Relaxed surfaces of MgClS3ZnGa (P21/m)

Miller indices refer to the conventional cell with roughly a = 6.5 Å, b = 3.7 Å, c = 13.0 Å, beta = 90.2°. A slab's termination, or an adsorbate's site, needn't be the most stable one. Unless it was free, the lattice is the bulk crystal's, which may come from another functional.

A (001) slab (2 Cl, 2 Ga, 2 Mg, 6 S and 2 Zn atoms), relaxed in r2SCAN:
14
Lattice="3.7488 0 0 0 6.4694 0 0 0 23.4018" pbc="T T F"
S 2.812 0.602 7.158
S 0.937 3.728 7.191
Zn 0.937 5.951 7.76
Ga 2.812 2.683 8.064
S 2.812 2.715 10.32
Cl 0.937 5.94 10.365
Mg 0.937 1.703 11.612
Mg 2.812 4.766 11.79
Cl 2.812 0.53 13.037
S 0.937 3.754 13.082
Ga 0.937 3.787 15.338
Zn 2.812 0.518 15.641
S 2.812 2.741 16.21
S 0.937 5.867 16.244
